Relaxed structures: Fm-3m ScSe(100) on Pa-3 SrN2O6(100)

4 cells of ScSe(100) on 1 of SrN2O6(100), with [01-1] along [010]; the film is strained by −0.4% and −0.4% in the plane and +0.3% along its normal. The learned potential PET-MAD placed the film on the substrate, for up to three pairs of terminations. DFT then relaxed up to 6 Å on each side of the interface, with the rest of the substrate held and the rest of the film rigid, and the same atoms of each slab alone.

The strained slab of Fm-3m ScSe(100) alone (20 Sc and 20 Se atoms), relaxed in r2SCAN+rVV10:
40
Lattice="7.684 0 0 0 7.684 0 0 0 25.6" pbc="T T F"
Se 1.544 3.368 7.161
Se 5.386 3.368 7.16
Se 1.544 7.21 7.161
Se 5.386 7.21 7.16
Sc 3.466 1.447 7.608
Sc 7.306 1.447 7.608
Sc 3.465 5.289 7.608
Sc 7.307 5.289 7.608
Sc 1.544 3.369 9.971
Sc 5.386 3.368 9.971
Sc 1.545 7.21 9.971
Sc 5.386 7.211 9.97
Se 3.465 1.448 10.162
Se 7.308 1.448 10.162
Se 3.466 5.29 10.162
Se 7.307 5.29 10.162
Sc 3.466 1.452 12.808
Sc 7.308 1.452 12.808
Se 1.545 3.373 12.808
Se 5.387 3.373 12.808
Sc 3.466 5.294 12.808
Sc 7.308 5.294 12.808
Se 1.545 7.215 12.808
Se 5.387 7.215 12.808
Se 3.463 1.442 15.459
Se 7.305 1.442 15.459
Se 3.463 5.284 15.459
Se 7.305 5.284 15.459
Sc 1.544 3.362 15.604
Sc 5.386 3.362 15.604
Sc 1.544 7.204 15.604
Sc 5.386 7.204 15.604
Sc 3.464 1.442 18.028
Sc 7.306 1.442 18.028
Sc 3.464 5.284 18.028
Sc 7.306 5.284 18.028
Se 1.543 3.362 18.391
Se 5.385 3.362 18.391
Se 1.543 7.204 18.391
Se 5.385 7.204 18.391
